Relaxed structures: Fm-3m LiCl(100) on P-3m1 HfS2(0001)

5 cells of LiCl(100) on 6 of HfS2(0001), with [011] along [11-20]; the film is strained by +5.0% and +1.0% in the plane and −1.8% along its normal. The learned potential PET-MAD placed the film on the substrate, for up to three pairs of terminations. DFT then relaxed up to 6 Å on each side of the interface, with the rest of the substrate held and the rest of the film rigid, and the same atoms of each slab alone.

The interface (40 Cl, 24 Hf, 40 Li and 48 S atoms), relaxed in r2SCAN+rVV10:
152
Lattice="3.6298 0 0 0 18.8611 0 0 0 56" pbc="T T F"
S 1.813 1.04 7.374
S 3.628 4.183 7.374
S 1.813 7.327 7.374
S 3.628 10.47 7.374
S 1.813 13.614 7.374
S 3.628 16.757 7.374
Hf 1.81 3.13 8.81
Hf 3.624 6.273 8.81
Hf 1.81 9.417 8.81
Hf 3.624 12.56 8.81
Hf 1.81 15.704 8.81
Hf 3.624 18.847 8.81
S 3.626 2.088 10.244
S 1.812 5.232 10.244
S 3.626 8.375 10.244
S 1.812 11.519 10.244
S 3.626 14.662 10.244
S 1.812 17.806 10.244
S 1.815 1.048 13.255
S 0 4.191 13.255
S 1.815 7.335 13.255
S 0 10.478 13.255
S 1.815 13.622 13.255
S 0 16.765 13.255
Hf 0 0 14.691
Hf 1.815 3.143 14.691
Hf 0 6.287 14.691
Hf 1.815 9.431 14.691
Hf 0 12.574 14.691
Hf 1.815 15.718 14.691
S 0 2.096 16.127
S 1.815 5.239 16.127
S 0 8.383 16.127
S 1.815 11.526 16.127
S 0 14.67 16.127
S 1.815 17.813 16.127
S 1.815 1.048 19.14
S 0 4.191 19.14
S 1.815 7.335 19.14
S 0 10.478 19.14
S 1.815 13.622 19.14
S 0 16.765 19.14
Hf 0 0 20.576
Hf 1.815 3.143 20.576
Hf 0 6.287 20.576
Hf 1.815 9.431 20.576
Hf 0 12.574 20.576
Hf 1.815 15.718 20.576
S 0 2.096 22.012
S 1.815 5.239 22.012
S 0 8.383 22.012
S 1.815 11.526 22.012
S 0 14.67 22.012
S 1.815 17.813 22.012
S 1.82 1.03 24.947
S 0.004 4.203 24.928
S 1.82 7.373 24.991
S 0.004 16.729 25.038
S 0.005 10.495 25.081
S 1.82 13.611 25.101
Hf 0.006 0.01 26.406
Hf 1.818 3.143 26.358
Hf 0.005 6.277 26.393
Hf 1.82 9.42 26.498
Hf 0.004 12.573 26.546
Hf 1.819 15.729 26.509
S 3.629 2.119 27.808
S 1.825 5.218 27.809
S 0 8.331 27.905
S 1.825 17.866 27.87
S 1.825 11.502 27.968
S 3.629 14.693 27.967
Cl 1.258 1.85 31.08
Cl 1.123 5.648 31.111
Cl 1.22 9.424 31.09
Cl 1.197 13.18 31.094
Cl 1.137 16.926 31.107
Li 3.011 3.753 31.241
Li 3.04 7.561 31.229
Li 2.983 11.31 31.231
Li 3.006 15.051 31.22
Li 2.996 18.823 31.236
Li 1.204 1.857 33.589
Cl 3.003 3.744 33.632
Li 1.177 5.645 33.595
Cl 2.995 7.531 33.633
Li 1.19 9.417 33.596
Cl 3.012 11.296 33.633
Li 1.183 13.185 33.597
Cl 2.992 15.058 33.635
Li 1.168 16.938 33.598
Cl 3.008 18.834 33.632
Cl 1.187 1.863 36.117
Li 3.002 3.749 36.117
Cl 1.187 5.635 36.117
Li 3.002 7.521 36.117
Cl 1.187 9.407 36.117
Li 3.002 11.293 36.117
Cl 1.187 13.18 36.117
Li 3.002 15.066 36.117
Cl 1.187 16.952 36.117
Li 3.002 18.838 36.117
Li 1.187 1.863 38.614
Cl 3.002 3.749 38.614
Li 1.187 5.635 38.614
Cl 3.002 7.521 38.614
Li 1.187 9.407 38.614
Cl 3.002 11.293 38.614
Li 1.187 13.18 38.614
Cl 3.002 15.066 38.614
Li 1.187 16.952 38.614
Cl 3.002 18.838 38.614
Cl 1.187 1.863 41.111
Li 3.002 3.749 41.111
Cl 1.187 5.635 41.111
Li 3.002 7.521 41.111
Cl 1.187 9.407 41.111
Li 3.002 11.293 41.111
Cl 1.187 13.18 41.111
Li 3.002 15.066 41.111
Cl 1.187 16.952 41.111
Li 3.002 18.838 41.111
Li 1.187 1.863 43.608
Cl 3.002 3.749 43.608
Li 1.187 5.635 43.608
Cl 3.002 7.521 43.608
Li 1.187 9.407 43.608
Cl 3.002 11.293 43.608
Li 1.187 13.18 43.608
Cl 3.002 15.066 43.608
Li 1.187 16.952 43.608
Cl 3.002 18.838 43.608
Cl 1.186 1.859 46.078
Li 3.014 3.757 46.14
Cl 1.186 5.631 46.078
Li 3.014 7.53 46.14
Cl 1.186 9.404 46.078
Li 3.014 11.302 46.14
Cl 1.186 13.176 46.078
Li 3.014 15.074 46.14
Cl 1.186 16.948 46.078
Li 3.014 18.846 46.14
Li 1.19 1.867 48.468
Li 1.19 5.639 48.468
Li 1.19 9.412 48.468
Li 1.19 13.184 48.468
Li 1.19 16.956 48.468
Cl 3.004 3.745 48.643
Cl 3.004 7.518 48.643
Cl 3.004 11.29 48.643
Cl 3.004 15.062 48.643
Cl 3.004 18.834 48.643

The strained slab of Fm-3m LiCl(100) alone (40 Cl and 40 Li atoms), relaxed in r2SCAN+rVV10:
80
Lattice="3.6298 0 0 0 18.8611 0 0 0 30.72" pbc="T T F"
Cl 1.181 1.859 6.581
Cl 1.19 5.629 6.584
Cl 1.187 9.401 6.585
Cl 1.191 13.175 6.583
Cl 1.195 16.948 6.579
Li 3.009 3.759 6.762
Li 3.001 7.534 6.768
Li 3.015 11.304 6.768
Li 2.98 15.076 6.762
Li 2.962 18.846 6.753
Li 1.193 1.868 9.077
Cl 3.004 3.745 9.146
Li 1.19 5.635 9.079
Cl 3.002 7.517 9.148
Li 1.191 9.411 9.08
Cl 3.002 11.292 9.146
Li 1.191 13.19 9.078
Cl 3.01 15.063 9.145
Li 1.179 16.961 9.08
Cl 3.004 18.834 9.144
Cl 1.188 1.863 11.616
Li 3.003 3.749 11.616
Cl 1.188 5.636 11.616
Li 3.003 7.522 11.616
Cl 1.188 9.408 11.616
Li 3.003 11.294 11.616
Cl 1.188 13.18 11.616
Li 3.003 15.066 11.616
Cl 1.188 16.952 11.616
Li 3.003 18.838 11.616
Li 1.188 1.863 14.113
Cl 3.003 3.749 14.113
Li 1.188 5.636 14.113
Cl 3.003 7.522 14.113
Li 1.188 9.408 14.113
Cl 3.003 11.294 14.113
Li 1.188 13.18 14.113
Cl 3.003 15.066 14.113
Li 1.188 16.952 14.113
Cl 3.003 18.838 14.113
Cl 1.188 1.863 16.609
Li 3.003 3.749 16.609
Cl 1.188 5.636 16.609
Li 3.003 7.522 16.609
Cl 1.188 9.408 16.609
Li 3.003 11.294 16.609
Cl 1.188 13.18 16.609
Li 3.003 15.066 16.609
Cl 1.188 16.952 16.609
Li 3.003 18.838 16.609
Li 1.188 1.863 19.106
Cl 3.003 3.749 19.106
Li 1.188 5.636 19.106
Cl 3.003 7.522 19.106
Li 1.188 9.408 19.106
Cl 3.003 11.294 19.106
Li 1.188 13.18 19.106
Cl 3.003 15.066 19.106
Li 1.188 16.952 19.106
Cl 3.003 18.838 19.106
Cl 1.188 1.86 21.576
Li 3.015 3.758 21.638
Cl 1.188 5.632 21.576
Li 3.015 7.53 21.638
Cl 1.188 9.404 21.576
Li 3.015 11.302 21.638
Cl 1.188 13.176 21.576
Li 3.015 15.075 21.638
Cl 1.188 16.949 21.576
Li 3.015 18.847 21.638
Li 1.191 1.868 23.967
Li 1.191 5.64 23.967
Li 1.191 9.412 23.967
Li 1.191 13.184 23.967
Li 1.191 16.957 23.967
Cl 3.005 3.746 24.142
Cl 3.005 7.518 24.142
Cl 3.005 11.29 24.142
Cl 3.005 15.062 24.142
Cl 3.005 18.835 24.142
